Relaxed structures: Fm-3m Na2O(110) on Pnma CaTiO3(001)

2 cells of Na2O(110) on 1 of CaTiO3(001), with [001] along [100]; the film is strained by −0.3% and −1.3% in the plane and +0.7% along its normal. The learned potential PET-MAD placed the film on the substrate, for up to three pairs of terminations. DFT then relaxed up to 6 Å on each side of the interface, with the rest of the substrate held and the rest of the film rigid, and the same atoms of each slab alone.

The interface (14 Ca, 40 Na, 62 O and 14 Ti atoms), relaxed in r2SCAN+rVV10:
130
Lattice="5.4441 0 0 0 7.62 0 0 0 50.4" pbc="T T F"
O 1.772 0.066 6.889
O 1.772 3.748 6.889
O 5.259 5.718 7.363
Ca 2.885 5.718 7.589
Ca 2.925 1.909 7.8
O 5.277 1.907 7.827
Ti 0.283 3.86 7.816
Ti 0.284 7.574 7.815
O 3.809 4.017 8.897
O 3.809 7.417 8.897
O 1.05 4.062 9.445
O 1.051 7.368 9.442
O 2.573 1.905 10.075
Ti 2.793 0.005 10.45
Ca 0.244 1.906 10.525
Ti 2.794 3.811 10.452
Ca 5.234 5.717 10.468
O 2.837 5.715 10.865
O 4.298 0.312 11.599
O 4.297 3.498 11.6
O 1.579 0.304 12.036
O 1.579 3.506 12.036
O 0.099 5.715 12.75
Ca 2.947 1.905 13.114
Ti 0 0 13.158
Ti 0 3.81 13.158
Ca 2.497 5.715 13.202
O 5.345 1.905 13.566
O 3.865 4.114 14.28
O 3.865 7.316 14.28
O 1.143 4.114 14.717
O 1.143 7.316 14.717
O 2.623 1.905 15.431
Ti 2.722 0 15.839
Ti 2.722 3.81 15.839
Ca 5.219 5.715 15.795
Ca 0.225 1.905 15.883
O 2.821 5.715 16.247
O 4.302 0.304 16.961
O 4.302 3.506 16.961
O 1.579 0.304 17.398
O 1.579 3.506 17.398
O 0.099 5.715 18.113
Ti 0 0 18.521
Ca 2.947 1.905 18.477
Ti 0 3.81 18.521
Ca 2.497 5.715 18.564
O 5.345 1.905 18.929
O 3.775 3.959 19.556
O 3.775 7.47 19.556
O 1.102 4.13 20.091
O 1.101 7.3 20.091
O 2.499 1.905 21.001
Ti 2.75 3.839 21.14
Ti 2.75 7.59 21.14
Ca 0.145 1.904 21.273
O 3.018 5.715 21.362
Ca 0.058 5.715 21.488
O 4.258 0.266 22.335
O 4.258 3.543 22.334
O 1.53 3.917 22.792
O 1.529 7.511 22.792
Ca 2.83 1.904 23.405
Ca 2.867 5.715 23.557
O 5.274 5.714 23.919
O 0.353 1.904 24.112
Ti 5.389 0.031 24.176
Ti 5.389 3.777 24.175
O 3.651 0.123 24.923
O 3.65 3.685 24.922
Na 1.93 1.902 25.977
O 0.653 3.889 25.993
O 0.654 7.537 25.993
Na 4.575 1.906 26.128
Na 1.951 5.712 26.134
Na 4.595 5.713 26.114
Na 4.633 7.612 27.95
Na 1.968 0.019 27.971
O 3.287 1.903 28.041
Na 1.968 3.786 27.97
Na 4.635 3.813 27.951
O 3.29 5.712 28.032
Na 1.928 1.902 29.938
Na 4.645 1.902 29.93
O 0.566 3.806 29.904
Na 1.928 5.712 29.925
Na 4.646 5.712 29.93
O 0.566 7.617 29.904
O 3.288 1.901 31.871
Na 1.923 3.807 31.872
Na 4.652 3.807 31.872
O 3.288 5.711 31.871
Na 1.923 7.617 31.872
Na 4.652 7.617 31.872
Na 1.93 1.902 33.817
Na 4.645 1.902 33.817
O 0.566 3.806 33.816
Na 1.93 5.712 33.817
Na 4.645 5.712 33.817
O 0.566 7.616 33.816
O 3.288 1.901 35.76
Na 1.923 3.807 35.761
Na 4.652 3.807 35.761
O 3.288 5.711 35.76
Na 1.923 7.617 35.761
Na 4.652 7.617 35.761
Na 1.93 1.902 37.706
Na 4.645 1.902 37.706
O 0.566 3.806 37.705
Na 1.93 5.712 37.706
Na 4.645 5.712 37.706
O 0.566 7.616 37.705
O 3.289 1.902 39.621
Na 1.928 3.807 39.638
Na 4.654 3.808 39.639
O 3.289 5.712 39.621
Na 1.928 7.617 39.638
Na 4.654 7.618 39.639
Na 1.926 1.903 41.562
Na 4.641 1.902 41.563
O 0.565 3.807 41.645
Na 1.926 5.712 41.562
Na 4.641 5.712 41.563
O 0.565 7.617 41.645
O 3.286 1.904 43.393
O 3.286 5.714 43.393
Na 2.025 -0.001 43.55
Na 2.025 3.809 43.55
Na 4.553 3.807 43.552
Na 4.553 7.617 43.552

The strained slab of Fm-3m Na2O(110) alone (40 Na and 20 O atoms), relaxed in r2SCAN+rVV10:
60
Lattice="5.4441 0 0 0 7.62 0 0 0 30.72" pbc="T T F"
Na 1.839 1.9 6.596
Na 4.754 1.903 6.6
Na 1.839 5.71 6.596
Na 4.754 5.713 6.6
O 0.572 3.807 6.756
O 0.572 7.617 6.756
O 3.295 1.9 8.504
O 3.295 5.71 8.504
Na 1.929 3.805 8.587
Na 4.658 3.806 8.587
Na 1.929 7.615 8.587
Na 4.658 7.616 8.587
Na 1.935 1.9 10.511
Na 4.652 1.901 10.51
O 0.572 3.805 10.527
Na 1.935 5.71 10.511
Na 4.652 5.71 10.51
O 0.572 7.615 10.527
O 3.293 1.899 12.443
Na 1.928 3.805 12.444
Na 4.657 3.805 12.444
O 3.293 5.709 12.443
Na 1.928 7.615 12.444
Na 4.657 7.615 12.444
Na 1.935 1.9 14.389
Na 4.65 1.9 14.389
O 0.571 3.804 14.388
Na 1.935 5.71 14.389
Na 4.65 5.71 14.389
O 0.571 7.614 14.388
O 3.293 1.899 16.332
Na 1.928 3.805 16.333
Na 4.657 3.805 16.333
O 3.293 5.709 16.332
Na 1.928 7.615 16.333
Na 4.657 7.615 16.333
Na 1.935 1.9 18.277
Na 4.65 1.9 18.277
O 0.571 3.804 18.276
Na 1.935 5.71 18.277
Na 4.65 5.71 18.277
O 0.571 7.614 18.276
O 3.294 1.9 20.193
Na 1.933 3.804 20.21
Na 4.66 3.806 20.211
O 3.294 5.71 20.193
Na 1.933 7.614 20.21
Na 4.66 7.616 20.211
Na 1.931 1.9 22.134
Na 4.647 1.9 22.134
Na 1.931 5.71 22.134
Na 4.647 5.71 22.134
O 0.57 3.804 22.217
O 0.57 7.614 22.217
O 3.291 1.902 23.965
O 3.291 5.712 23.965
Na 2.03 3.807 24.122
Na 4.558 3.804 24.124
Na 2.03 7.617 24.122
Na 4.558 7.614 24.124
